Relaxed point defects in Sr2HfSe4 (Pbca)

Each is one defect in a periodic cell, named by the atoms that it adds and removes. Nearby atoms may have rearranged, and its site needn't be the most stable one. Unless it was free, the lattice is the bulk crystal's, which may come from another functional.

One Se vacancy (Hf8Se31Sr16, charge +2), loosely relaxed in r2SCAN+rVV10:
55
Lattice="7.0251 -7.4732 0 -7.0251 -7.4732 0 0 0 -15.5257" pbc="T T T"
Hf 3.448 -11.237 -15.517
Hf 3.536 -3.763 -15.496
Se 1.386 -5.239 -15.247
Se 2.11 -8.991 -15.091
Se 1.304 -12.78 -14.956
Se -4.967 -8.953 -14.89
Sr -0.028 -3.459 -13.303
Sr 0.018 -10.528 -13.191
Sr -3.364 -6.879 -13.226
Sr 3.011 -6.816 -13.178
Se -2.976 -11.396 -12.926
Se -0.331 -7.412 -12.929
Se -3.019 -3.813 -12.943
Se -4.137 -7.589 -10.394
Se 0.537 -3.862 -10.391
Se 0.495 -11.34 -10.346
Se 3.105 -7.598 -10.343
Sr 3.473 -10.652 -10.009
Sr -3.52 -10.617 -10.034
Sr 0.083 -6.901 -9.972
Sr -0.019 -14.307 -9.908
Se -1.392 -8.96 -8.275
Se -1.373 -1.523 -8.25
Se -2.133 -5.25 -8.246
Se 4.875 -5.219 -8.191
Hf -3.523 -7.469 -7.787
Hf 0.01 -3.754 -7.787
Hf -0.027 -11.178 -7.726
Hf 3.539 -7.482 -7.705
Se 1.359 -13.434 -7.28
Se -4.881 -9.725 -7.32
Se 2.135 -9.707 -7.294
Se 1.4 -5.977 -7.301
Sr -0.028 -8.036 -5.554
Sr -0.007 -0.638 -5.573
Sr -3.512 -4.33 -5.491
Sr 3.503 -4.324 -5.479
Se -0.56 -11.044 -5.154
Se -2.995 -7.365 -5.206
Se -0.519 -3.643 -5.196
Se 4.075 -7.363 -5.136
Se -6.302 -7.236 -2.75
Se 2.988 -11.085 -2.558
Se 0.457 -7.399 -2.638
Se 3.047 -3.654 -2.54
Sr -0.022 -11.675 -2.261
Sr -3.338 -8.118 -2.333
Sr 3.461 -8.027 -2.252
Sr -0.04 -4.318 -2.332
Se -2.154 -5.976 -0.465
Se -1.402 -9.692 -0.355
Hf -6.907 -7.513 -0.388
Se -1.356 -2.204 -0.403
Se 4.939 -6.092 -0.269
Hf -0.013 -7.473 -0.087

One Se vacancy (Hf8Se31Sr16, charge +1, atomic moments summing to 0.6 μB), relaxed in r2SCAN+rVV10:
55
Lattice="7.0251 -7.4732 0 -7.0251 -7.4732 0 0 0 -15.5257" pbc="T T T"
Hf 3.466 -11.239 -15.518
Hf 3.528 -3.757 -15.491
Se 1.407 -5.266 -15.265
Se 2.086 -9.03 -15.105
Se 1.31 -12.8 -14.938
Se -4.98 -8.962 -14.894
Sr -0.031 -3.495 -13.356
Sr -3.357 -6.887 -13.267
Sr 0.01 -10.536 -13.233
Sr 3.03 -6.837 -13.232
Se -2.97 -11.414 -12.899
Se -0.324 -7.412 -12.912
Se -3.016 -3.816 -12.92
Se -4.139 -7.578 -10.393
Se 0.532 -3.854 -10.394
Se 0.494 -11.325 -10.346
Se 3.114 -7.586 -10.347
Sr -3.521 -10.606 -10.049
Sr 3.473 -10.642 -10.019
Sr 0.091 -6.894 -9.986
Sr -0.023 -14.292 -9.922
Se -1.384 -8.954 -8.276
Se -2.138 -5.246 -8.248
Se 4.867 -5.212 -8.193
Se -1.363 -1.517 -8.249
Hf -3.522 -7.469 -7.783
Hf 0.012 -3.757 -7.792
Hf -0.028 -11.181 -7.723
Hf 3.542 -7.484 -7.703
Se 1.353 -13.441 -7.276
Se -4.876 -9.731 -7.318
Se 2.138 -9.71 -7.287
Se 1.398 -5.984 -7.298
Sr 0 -0.649 -5.552
Sr -0.036 -8.04 -5.54
Sr -3.514 -4.339 -5.473
Sr 3.501 -4.33 -5.461
Se -0.556 -11.05 -5.154
Se -3.004 -7.375 -5.202
Se -0.519 -3.653 -5.199
Se 4.082 -7.368 -5.137
Se -6.298 -7.223 -2.755
Se 0.456 -7.399 -2.664
Se 2.982 -11.076 -2.577
Se 3.034 -3.645 -2.562
Sr -3.349 -8.108 -2.278
Sr -0.038 -4.322 -2.301
Sr -0.021 -11.659 -2.205
Sr 3.447 -8.016 -2.212
Se -2.133 -5.938 -0.459
Hf -6.915 -7.513 -0.379
Se -1.366 -2.184 -0.416
Se -1.434 -9.666 -0.342
Se 4.957 -6.064 -0.283
Hf -0.008 -7.485 -0.093

One Sr vacancy (Hf8Se32Sr15, charge -2), relaxed in r2SCAN+rVV10:
55
Lattice="7.0251 -7.4732 0 -7.0251 -7.4732 0 0 0 -15.5257" pbc="T T T"
Hf 7.001 -7.474 -15.451
Hf -3.49 -3.738 -15.52
Se 1.364 -12.681 -15.064
Se -4.853 -8.946 -15.068
Se 2.193 -8.938 -15.008
Se 1.351 -5.199 -15.027
Sr 0.006 -10.603 -13.239
Sr -3.582 -6.853 -13.214
Sr 3.569 -6.835 -13.176
Sr 0.04 -3.081 -13.18
Se -2.97 -11.288 -12.957
Se -0.586 -7.586 -12.985
Se 6.515 -7.571 -12.94
Se -2.933 -3.862 -12.932
Se 0.483 -11.226 -10.366
Se 2.799 -7.613 -10.362
Se 0.626 -3.974 -10.355
Se -3.794 -7.581 -10.345
Sr -3.442 -10.606 -10.004
Sr 3.459 -10.591 -10.015
Sr -0.186 -6.955 -10.008
Se -1.343 -1.443 -8.365
Se 4.861 -5.25 -8.212
Se -2.164 -5.181 -8.207
Se -1.372 -9.006 -8.074
Hf 0.022 -11.288 -7.844
Hf -3.517 -7.466 -7.779
Hf 3.505 -7.464 -7.842
Hf -0.044 -3.667 -7.816
Se -4.889 -9.7 -7.291
Se 2.148 -9.748 -7.273
Se -5.615 -5.98 -7.321
Se 1.321 -5.992 -7.251
Sr -0.06 -0.531 -5.577
Sr 0.06 -8.16 -5.456
Sr -3.527 -4.342 -5.487
Sr 3.519 -4.348 -5.526
Se -0.516 -11.178 -5.152
Se 3.999 -7.38 -5.191
Se -0.554 -3.551 -5.181
Se -2.9 -7.32 -5.142
Se 2.952 -11.083 -2.573
Se -6.533 -7.406 -2.598
Se 0.619 -7.353 -2.569
Se 2.95 -3.624 -2.597
Sr -0.006 -11.872 -2.304
Sr -3.556 -8.08 -2.318
Sr 3.588 -8.098 -2.305
Sr -0.013 -4.362 -2.328
Se -1.337 -9.733 -0.52
Se -2.16 -6.005 -0.515
Se 4.859 -5.987 -0.488
Se -1.332 -2.288 -0.482
Hf -3.514 -11.2 -0.016
Hf 0.017 -7.472 0.001

One Sr vacancy (Hf8Se32Sr15, charge -1, atomic moments summing to 0.6 μB), relaxed in r2SCAN+rVV10:
55
Lattice="7.0251 -7.4732 0 -7.0251 -7.4732 0 0 0 -15.5257" pbc="T T T"
Hf 6.977 -7.483 -15.437
Se 1.348 -12.695 -15.07
Se -4.876 -8.947 -15.104
Se 2.186 -8.944 -15.031
Se 1.351 -5.165 -15.022
Sr -0.001 -10.566 -13.265
Sr -3.513 -6.908 -13.283
Sr 3.538 -6.827 -13.195
Sr -0.022 -3.088 -13.167
Se -2.945 -11.28 -12.976
Se -0.519 -7.542 -13.003
Se 6.497 -7.563 -12.926
Se -3.024 -3.893 -12.906
Se -3.622 -7.659 -10.383
Se 2.813 -7.644 -10.364
Se 0.721 -4.022 -10.395
Se 0.081 -10.709 -10.195
Sr -3.333 -10.692 -10.015
Sr 3.301 -10.631 -10.008
Sr -0.19 -6.988 -10.04
Se -1.375 -1.5 -8.399
Se -2.161 -5.17 -8.28
Se 4.878 -5.302 -8.121
Se -1.329 -8.973 -7.926
Hf 3.495 -7.516 -7.861
Hf -0.003 -3.692 -7.915
Hf -3.538 -7.447 -7.836
Hf -0.054 -11.319 -7.576
Se -4.873 -9.681 -7.362
Se -5.605 -5.964 -7.311
Se 1.311 -6.03 -7.327
Se 2.155 -9.822 -7.233
Sr -0.132 -0.566 -5.618
Sr -3.343 -4.352 -5.499
Sr 3.332 -4.395 -5.508
Sr 0.32 -8.127 -5.358
Se -2.743 -7.382 -5.256
Se 3.905 -7.448 -5.189
Se -0.395 -3.604 -5.221
Se -0.686 -11.086 -5.08
Se 2.941 -11.109 -2.61
Se -6.575 -7.435 -2.632
Se 2.992 -3.612 -2.6
Se 0.688 -7.268 -2.544
Sr -3.569 -8.07 -2.365
Sr -0.019 -11.895 -2.272
Sr 3.628 -8.12 -2.278
Sr 0.028 -4.287 -2.297
Se -1.332 -9.701 -0.528
Se -2.163 -5.998 -0.54
Se 4.852 -5.983 -0.486
Se -1.361 -2.296 -0.441
Hf -3.506 -11.181 -0.017
Hf 3.499 -11.221 -0.006
Hf 0.032 -7.437 -0.018

One Hf vacancy (Hf7Se32Sr16, charge -4), relaxed in r2SCAN+rVV10:
55
Lattice="7.0251 -7.4732 0 -7.0251 -7.4732 0 0 0 -15.5257" pbc="T T T"
Se 1.43 -12.682 -15.161
Se -4.881 -9.075 -15.115
Se 2.159 -8.921 -14.932
Se 1.316 -5.233 -14.9
Sr -0.013 -10.726 -13.402
Sr 3.93 -6.954 -13.332
Sr -3.872 -6.913 -13.335
Sr 0.021 -2.892 -13.33
Se -0.816 -7.729 -13.004
Se -2.942 -11.377 -12.874
Se -2.878 -3.974 -12.886
Se 6.767 -7.486 -12.612
Se 2.754 -7.617 -10.406
Se 0.496 -11.317 -10.318
Se -3.859 -7.515 -10.263
Se 0.647 -3.842 -10.348
Sr -0.239 -6.792 -10.231
Sr 3.454 -10.601 -10.132
Sr -3.4 -10.542 -10.074
Sr 0.183 -14.342 -9.882
Se 5.591 -8.983 -8.364
Se -1.262 -8.917 -8.207
Se 4.845 -5.255 -8.246
Se -2.177 -5.146 -8.244
Hf 3.431 -7.489 -7.887
Hf 0.016 -3.75 -7.808
Hf -0.016 -11.199 -7.72
Hf -3.429 -7.459 -7.643
Se 2.176 -9.801 -7.283
Se -4.848 -9.692 -7.282
Se 1.266 -6.031 -7.324
Se -5.588 -5.964 -7.16
Sr -0.181 -0.603 -5.641
Sr 3.399 -4.403 -5.453
Sr -3.453 -4.345 -5.393
Sr 0.241 -8.153 -5.297
Se 3.861 -7.43 -5.266
Se -0.648 -11.103 -5.182
Se -0.494 -3.628 -5.211
Se -2.752 -7.329 -5.125
Se -6.752 -7.46 -2.918
Se 2.944 -3.576 -2.653
Se 2.875 -10.964 -2.642
Se 0.805 -7.21 -2.524
Sr -0.021 -12.056 -2.199
Sr -3.917 -8.001 -2.2
Sr 3.859 -8.026 -2.192
Sr 0.013 -4.209 -2.123
Se -1.317 -9.711 -0.63
Se -2.162 -6.018 -0.598
Se 4.884 -5.872 -0.414
Se -1.436 -2.254 -0.363
Hf 3.511 -11.208 -0.001
Hf -0.003 -7.472 -0.001
Hf 3.512 -3.739 0

One Hf vacancy (Hf7Se32Sr16, charge -3, atomic moments summing to 0.7 μB), relaxed in r2SCAN+rVV10:
55
Lattice="7.0251 -7.4732 0 -7.0251 -7.4732 0 0 0 -15.5257" pbc="T T T"
Se 1.407 -12.689 -15.182
Se -4.916 -9.074 -15.124
Se 2.171 -8.925 -14.958
Se 1.348 -5.248 -14.916
Sr -0.001 -10.709 -13.37
Sr 3.923 -6.966 -13.296
Sr -3.864 -6.915 -13.309
Sr 0.017 -2.938 -13.286
Se -0.792 -7.715 -13.008
Se -2.949 -11.356 -12.896
Se -2.91 -3.962 -12.899
Se 6.801 -7.484 -12.663
Se 2.773 -7.629 -10.418
Se 0.477 -11.324 -10.326
Se -3.856 -7.51 -10.266
Se 0.652 -3.846 -10.35
Sr -0.217 -6.805 -10.208
Sr 3.439 -10.62 -10.109
Sr -3.395 -10.541 -10.064
Sr 0.181 -14.355 -9.897
Se 5.595 -8.985 -8.356
Se -1.274 -8.916 -8.195
Se 4.849 -5.26 -8.244
Se -2.165 -5.15 -8.24
Hf 3.433 -7.49 -7.888
Hf 0.021 -3.743 -7.807
Hf -0.02 -11.201 -7.72
Hf -3.433 -7.454 -7.639
Se 2.167 -9.796 -7.287
Se -4.847 -9.685 -7.285
Se 1.273 -6.029 -7.334
Se -5.596 -5.96 -7.171
Sr -0.18 -0.592 -5.629
Sr 3.394 -4.406 -5.466
Sr -3.438 -4.328 -5.418
Sr 0.219 -8.141 -5.322
Se 3.857 -7.436 -5.26
Se -0.653 -11.1 -5.179
Se -0.475 -3.623 -5.201
Se -2.771 -7.319 -5.11
Se -6.789 -7.464 -2.864
Se 2.907 -10.978 -2.631
Se 2.952 -3.598 -2.632
Se 0.784 -7.226 -2.524
Sr -0.017 -12.009 -2.244
Sr -3.911 -7.99 -2.234
Sr 3.851 -8.026 -2.216
Sr 0.001 -4.228 -2.154
Se -1.348 -9.696 -0.611
Se -2.176 -6.014 -0.57
Se 4.919 -5.872 -0.405
Se -1.41 -2.247 -0.344
Hf 3.511 -11.206 -0.002
Hf -0.003 -7.47 -0.002
Hf 3.513 -3.737 0

One interstitial Se atom (Hf8Se33Sr16, charge -2), loosely relaxed in r2SCAN+rVV10:
57
Lattice="7.0251 -7.4732 0 -7.0251 -7.4732 0 0 0 -15.5257" pbc="T T T"
Hf -3.373 -11.142 -15.422
Se 1.523 -5.18 -15.203
Se 2.288 -8.983 -15.124
Se -4.99 -9.122 -14.977
Hf 6.895 -7.541 -14.803
Sr 0.389 -10.82 -13.414
Sr -3.313 -7.165 -13.376
Sr -0.35 -3.766 -13.328
Sr 3.181 -6.779 -13.144
Se -3.334 -4.163 -13.105
Se -0.216 -7.336 -13.011
Se -2.734 -11.259 -12.882
Se 0.849 -13.718 -12.838
Se 5.596 -8.496 -12.611
Se 0.447 -3.878 -10.367
Se 0.734 -11.127 -10.328
Sr 3.789 -10.331 -10.337
Se -3.871 -7.639 -10.339
Sr 0.018 -14.347 -10.156
Se 2.819 -7.401 -10.24
Sr -3.596 -10.643 -10.047
Sr -0.151 -6.893 -10.001
Se -2.089 -12.633 -8.305
Se 5.665 -8.89 -8.272
Se -2.249 -5.139 -8.276
Se -1.355 -8.959 -8.12
Hf 0.093 -11.159 -7.867
Hf -3.512 -7.457 -7.762
Hf 3.508 -7.413 -7.729
Hf -0.065 -3.733 -7.749
Se 1.36 -13.476 -7.362
Se -4.916 -9.71 -7.324
Se 2.23 -9.658 -7.282
Se 1.324 -5.924 -7.199
Sr -3.607 -4.365 -5.496
Sr 3.647 -4.189 -5.543
Sr -0.02 -0.569 -5.544
Sr 0.035 -8.097 -5.401
Se -0.388 -11.124 -5.226
Se 4.097 -7.18 -5.198
Se -0.657 -3.562 -5.199
Se -2.997 -7.379 -5.116
Se 2.867 -10.907 -2.743
Se 0.917 -7.162 -2.668
Se 3.297 -3.527 -2.586
Se 0.128 -0.199 -2.631
Sr -0.243 -11.99 -2.388
Sr 3.928 -8.085 -2.28
Sr 0.245 -4.103 -2.323
Sr -3.926 -7.845 -2.159
Se -1.958 -6.008 -0.657
Se -1.237 -9.663 -0.45
Se -1.334 -2.391 -0.377
Se 1.527 -12.984 -0.278
Hf 0.233 -7.49 -0.199
Se 4.94 -6.019 -0.193
Hf -3.518 -3.886 -0.212

One interstitial Se atom (Hf8Se33Sr16, charge -1, atomic moments summing to 0.6 μB), relaxed in r2SCAN+rVV10:
57
Lattice="7.0251 -7.4732 0 -7.0251 -7.4732 0 0 0 -15.5257" pbc="T T T"
Hf -3.351 -11.163 -15.447
Se 1.53 -5.192 -15.195
Se 2.284 -8.94 -15.121
Hf -0.098 -0.127 -15.124
Se -4.938 -9.1 -14.963
Sr 0.342 -10.679 -13.346
Sr -3.433 -7.034 -13.329
Sr -0.365 -3.846 -13.328
Sr 3.272 -6.766 -13.172
Se 0.507 -13.753 -12.972
Se -0.305 -7.356 -13.004
Se -3.378 -4.029 -13.031
Se -2.734 -11.27 -12.909
Se 5.771 -8.463 -12.769
Se 0.461 -3.887 -10.37
Se 0.689 -11.182 -10.315
Se -3.951 -7.607 -10.345
Se 2.908 -7.47 -10.283
Sr 3.692 -10.451 -10.163
Sr 0.06 -14.312 -10.084
Sr -3.582 -10.62 -10.072
Sr -0.063 -6.905 -9.999
Se -2.098 -12.635 -8.306
Se -1.327 -1.423 -8.264
Se -1.364 -8.956 -8.16
Se -2.195 -5.183 -8.236
Hf 0.078 -11.161 -7.827
Hf -3.51 -7.462 -7.751
Hf 3.542 -7.415 -7.738
Hf -0.031 -3.731 -7.749
Se 1.362 -13.467 -7.318
Se -4.892 -9.718 -7.325
Se 2.226 -9.663 -7.275
Se 1.358 -5.94 -7.222
Sr -3.579 -4.363 -5.486
Sr 3.636 -4.22 -5.538
Sr 0.04 -0.593 -5.482
Sr 0.015 -8.078 -5.43
Se -0.413 -11.103 -5.215
Se 4.151 -7.209 -5.203
Se -0.625 -3.576 -5.187
Se -3.016 -7.392 -5.115
Se 2.819 -10.923 -2.721
Se 0.846 -7.2 -2.665
Se 3.277 -3.536 -2.595
Se -6.816 -7.64 -2.525
Sr -0.199 -11.964 -2.373
Sr 3.857 -8.081 -2.317
Sr 0.263 -4.169 -2.337
Sr -3.789 -7.908 -2.145
Se -1.974 -5.958 -0.585
Se -1.226 -9.667 -0.473
Se -1.337 -2.416 -0.438
Se 4.914 -6.02 -0.299
Hf 0.191 -7.466 -0.177
Hf -3.546 -3.819 -0.208
Se 1.539 -12.929 -0.142

One interstitial Sr atom (Hf8Se32Sr17, charge +2), relaxed in r2SCAN+rVV10:
57
Lattice="7.0251 -7.4732 0 -7.0251 -7.4732 0 0 0 -15.5257" pbc="T T T"
Se 1.186 -12.649 -15.302
Se -4.722 -8.871 -15.256
Se 2.076 -8.779 -15.149
Se 1.406 -5.119 -15.002
Sr 0.143 -10.505 -13.282
Sr 3.685 -6.955 -13.292
Sr -3.968 -6.594 -13.289
Sr -0.925 -4.46 -13.277
Se -2.798 -11.372 -13.001
Se 6.716 -7.563 -12.977
Se -0.85 -7.497 -12.998
Se 3.338 -11.093 -12.927
Sr 1.677 -2.293 -12.519
Se -4.207 -7.831 -10.471
Se 0.612 -4.139 -10.523
Se 3.187 -7.587 -10.383
Se 0.285 -11.215 -10.329
Sr 0.174 -7.158 -10.081
Sr -0.148 -14.297 -10.033
Sr -3.138 -10.829 -9.981
Sr 3.322 -10.635 -9.963
Se -2.138 -5.346 -8.417
Se -1.332 -1.637 -8.307
Se -1.388 -8.957 -8.217
Se 4.929 -5.335 -8.065
Hf -3.557 -7.551 -7.86
Hf 0.019 -3.881 -7.87
Hf -0.026 -11.226 -7.652
Hf 3.584 -7.575 -7.72
Se 2.169 -2.38 -7.469
Se 1.375 -13.448 -7.379
Se 1.406 -6.103 -7.389
Se 2.114 -9.735 -7.239
Sr -3.42 -4.372 -5.58
Sr 0.125 -0.738 -5.595
Sr -0.127 -7.957 -5.515
Sr 3.372 -4.414 -5.507
Se -3.156 -7.418 -5.273
Se -0.424 -3.8 -5.265
Se -0.71 -10.954 -5.184
Se 4.169 -7.424 -5.18
Se 2.799 -10.959 -2.731
Se -6.499 -7.596 -2.656
Se 0.339 -7.098 -2.628
Se 3.071 -3.643 -2.622
Sr -0.169 -11.978 -2.456
Sr -3.369 -8.034 -2.359
Sr 3.335 -7.946 -2.36
Sr 0.051 -4.033 -2.234
Se -1.269 -9.711 -0.558
Se 4.86 -6.052 -0.525
Se -2.236 -5.803 -0.387
Hf 3.266 -11.125 -0.218
Se -1.478 -2.277 -0.231
Hf -3.386 -11.22 -0.088
Hf -0.064 -7.391 -0.076
Hf -0.001 -0.111 -0.114

One interstitial Hf atom (Hf9Se32Sr16, charge +4), loosely relaxed in r2SCAN+rVV10:
57
Lattice="7.0251 -7.4732 0 -7.0251 -7.4732 0 0 0 -15.5257" pbc="T T T"
Se 2.321 -8.996 -15.095
Se -4.987 -8.886 -15.11
Se 1.443 -5.057 -15.138
Se 1.25 -12.712 -14.986
Sr -2.717 -7.738 -13.52
Sr 0.075 -10.271 -13.37
Sr 3.373 -6.663 -13.222
Sr 0.039 -3.167 -13.23
Se -2.895 -11.019 -12.982
Se 0.101 -7.294 -12.961
Se 6.498 -7.445 -12.887
Se -3.216 -4.469 -12.894
Hf -5.408 -5.859 -12.33
Se -4.31 -7.547 -10.793
Se 0.55 -11.766 -10.704
Se 3.176 -7.682 -10.378
Se 0.425 -3.79 -10.353
Sr -3.62 -10.638 -10.07
Sr 3.508 -10.722 -10.042
Sr 0.136 -6.878 -10.032
Sr 6.636 -7.289 -9.835
Se -1.441 -9.039 -8.456
Se -2.16 -5.354 -8.305
Se 4.775 -5.274 -8.247
Se -1.599 -1.743 -7.97
Hf -0.035 -3.797 -7.76
Hf 3.391 -7.559 -7.737
Hf -0.172 -11.336 -7.59
Hf -3.475 -7.521 -7.613
Se 1.941 -9.796 -7.456
Se 1.329 -13.504 -7.443
Se -4.938 -9.688 -7.397
Se 1.311 -6.048 -7.335
Sr -3.41 -4.185 -5.593
Sr 0.033 -8.094 -5.472
Sr 3.28 -4.409 -5.474
Sr -0.036 -0.612 -5.522
Se -0.715 -11.112 -5.179
Se 3.961 -7.456 -5.205
Se -2.954 -7.304 -5.182
Se -0.385 -3.711 -5.15
Se 0.846 -7.183 -2.674
Se 2.87 -11.281 -2.597
Se -6.717 -7.377 -2.605
Se 3.161 -3.4 -2.632
Sr -0.211 -11.775 -2.274
Sr 3.716 -8.185 -2.312
Sr -3.661 -7.816 -2.266
Sr 0.157 -4.16 -2.262
Se -1.33 -9.482 -0.475
Se -1.98 -5.966 -0.498
Se 4.804 -5.93 -0.42
Se -1.407 -2.32 -0.296
Hf 0.289 -7.389 -0.206
Hf -3.486 -11.07 -0.08
Hf 6.879 -7.5 -0.074
Hf -3.539 -3.881 -0.106

Se in place of one Sr atom (Hf8Se33Sr15, charge +2), loosely relaxed in r2SCAN+rVV10:
56
Lattice="7.0251 -7.4732 0 -7.0251 -7.4732 0 0 0 -15.5257" pbc="T T T"
Hf 3.509 -3.769 -15.521
Hf -0.062 -7.451 -15.423
Se 1.384 -12.608 -15.083
Se -4.835 -8.871 -15.128
Se 2.121 -8.924 -14.951
Se 1.36 -5.253 -15.045
Sr -3.576 -6.749 -13.31
Sr -0.129 -10.651 -13.206
Sr 3.584 -6.863 -13.178
Sr 0.19 -3.026 -13.246
Se -2.802 -3.788 -13.013
Se -3.15 -11.272 -12.874
Se -0.699 -7.643 -12.893
Se 6.74 -7.357 -12.489
Se 0.779 -11.821 -10.391
Se 2.789 -7.706 -10.42
Se -4.259 -7.644 -10.354
Se 0.289 -3.793 -10.355
Se 0.497 -14.265 -10.326
Sr 3.833 -10.594 -10.139
Sr -0.082 -6.808 -10.059
Sr -3.776 -10.857 -9.918
Se -1.474 -9.104 -8.535
Se 5.65 -8.912 -8.279
Se -2.238 -5.294 -8.235
Se 4.875 -5.333 -8.235
Hf 3.447 -7.534 -7.89
Hf -0.044 -11.396 -7.69
Hf -0.125 -3.733 -7.722
Hf -3.479 -7.586 -7.59
Se 2.057 -9.829 -7.523
Se 1.334 -5.954 -7.404
Se -5.669 -6.096 -7.244
Se 2.08 -2.27 -7.206
Sr 0.25 -8.108 -5.522
Sr 3.433 -4.454 -5.499
Sr -3.587 -4.307 -5.502
Sr -0.264 -0.598 -5.542
Se -0.592 -11.108 -5.199
Se 3.735 -7.54 -5.2
Se -2.752 -7.358 -5.193
Se -0.622 -3.629 -5.164
Se -6.208 -7.11 -2.822
Se 3.104 -10.916 -2.582
Se 2.971 -3.725 -2.56
Se 0.356 -7.476 -2.545
Sr 0.127 -11.542 -2.272
Sr -3.253 -8.162 -2.341
Sr -0.077 -4.368 -2.265
Sr 3.37 -7.865 -2.174
Se -2.174 -5.937 -0.492
Se -1.391 -9.741 -0.37
Hf -6.802 -7.384 -0.432
Se -1.285 -2.057 -0.426
Se 5.023 -5.964 -0.33
Hf 3.557 -11.101 -0.004

Se in place of one Sr atom (Hf8Se33Sr15, charge +4), loosely relaxed in r2SCAN+rVV10:
56
Lattice="7.0251 -7.4732 0 -7.0251 -7.4732 0 0 0 -15.5257" pbc="T T T"
Hf -0.023 -7.496 -15.476
Hf -3.361 -3.621 -15.45
Se -4.84 -8.849 -15.122
Se 1.324 -5.254 -15.088
Se 1.46 -12.552 -14.984
Se 2.137 -8.974 -15.035
Sr 3.489 -6.86 -13.272
Sr -3.436 -6.804 -13.34
Sr 0.238 -2.962 -13.253
Sr -0.316 -10.727 -13.246
Se -0.544 -7.664 -12.879
Se -2.66 -3.86 -12.947
Se -3.387 -11.256 -12.849
Se 6.674 -7.309 -12.641
Se 0.495 -14.25 -10.486
Se 0.714 -11.832 -10.467
Se 2.845 -7.748 -10.487
Se -4.222 -7.597 -10.401
Sr 3.685 -10.703 -10.111
Sr -0.092 -6.936 -10.039
Se -0.178 -2.775 -9.956
Sr -3.87 -10.749 -9.924
Se -1.522 -9.132 -8.523
Se 4.811 -5.313 -8.377
Se -2.162 -5.344 -8.212
Hf 3.382 -7.473 -8.019
Se -1.3 -1.513 -8.031
Hf -0.067 -11.429 -7.763
Se 1.972 -9.791 -7.58
Hf -3.55 -7.604 -7.638
Se -5.721 -6.158 -7.447
Hf -0.121 -3.848 -7.43
Se 1.341 -6.026 -7.342
Se 2.164 -2.417 -7.123
Sr -0.051 -8.184 -5.568
Se 4.252 -7.801 -5.559
Sr 3.639 -4.6 -5.462
Sr -3.718 -4.252 -5.502
Sr 0.313 -0.667 -5.321
Se -0.441 -11.247 -5.22
Se -3.016 -7.344 -5.187
Se -0.714 -3.613 -5.041
Se 0.456 -7.551 -2.62
Se -6.233 -6.949 -2.65
Se 2.897 -3.674 -2.626
Se 3.294 -10.981 -2.547
Sr -3.334 -8.106 -2.282
Sr 0.296 -11.36 -2.181
Sr 3.513 -7.941 -2.215
Sr -0.115 -4.403 -2.21
Se -2.13 -5.973 -0.471
Se -1.459 -9.713 -0.361
Hf -6.803 -7.273 -0.254
Se 4.991 -5.891 -0.313
Se -1.254 -2.005 -0.343
Hf 3.426 -3.751 -0.07

Se in place of one Sr atom (Hf8Se33Sr15, charge -2), loosely relaxed in r2SCAN+rVV10:
56
Lattice="7.0251 -7.4732 0 -7.0251 -7.4732 0 0 0 -15.5257" pbc="T T T"
Hf -3.492 -3.831 -15.473
Hf 6.938 -7.535 -15.416
Se -4.897 -8.961 -15.094
Se 1.287 -5.283 -15.139
Se 1.329 -12.748 -14.965
Se 2.142 -9.062 -14.989
Sr -0.205 -10.652 -13.274
Sr -3.547 -6.957 -13.21
Sr 3.421 -6.888 -13.2
Sr 0.187 -3.167 -13.2
Se -3.239 -11.308 -12.976
Se -0.545 -7.589 -13.008
Se -2.786 -4.012 -12.974
Se 6.349 -7.715 -12.934
Se -0.312 -12.098 -10.531
Se 1.125 -10.095 -10.516
Se -3.628 -7.766 -10.352
Se 2.821 -7.64 -10.286
Se 0.435 -3.949 -10.287
Sr 4.161 -10.486 -10.127
Sr -0.239 -7.03 -9.974
Sr -3.504 -10.81 -9.937
Se -1.222 -1.356 -8.25
Hf 0.146 -11.26 -8.102
Se -2.166 -5.234 -8.141
Se -1.37 -9.144 -8.021
Se 4.86 -5.304 -8.022
Hf -3.512 -7.519 -7.773
Hf 3.582 -7.505 -7.726
Hf -0.025 -3.744 -7.622
Se -5.598 -6.053 -7.523
Se 2.267 -9.815 -7.288
Se 1.314 -6.008 -7.18
Se 2.143 -2.287 -7.212
Sr 0.162 -8.323 -5.46
Sr -3.696 -4.472 -5.462
Sr 3.653 -4.342 -5.458
Sr -0.081 -0.393 -5.549
Se -0.283 -11.391 -5.217
Se -2.853 -7.419 -5.15
Se 3.929 -7.417 -5.09
Se -0.746 -3.441 -5.132
Se 0.603 -7.481 -2.583
Se -6.591 -7.416 -2.567
Se 2.824 -3.639 -2.627
Se 2.981 -11.206 -2.538
Sr -0.136 -4.485 -2.384
Sr 0.026 -11.895 -2.276
Sr -3.633 -8.115 -2.34
Sr 3.58 -8.213 -2.244
Se -1.422 -9.802 -0.531
Se -2.205 -6.117 -0.532
Se 4.815 -6.015 -0.476
Se -1.335 -2.37 -0.494
Hf 3.421 -3.785 -0.076
Hf -0.02 -7.559 -0.029
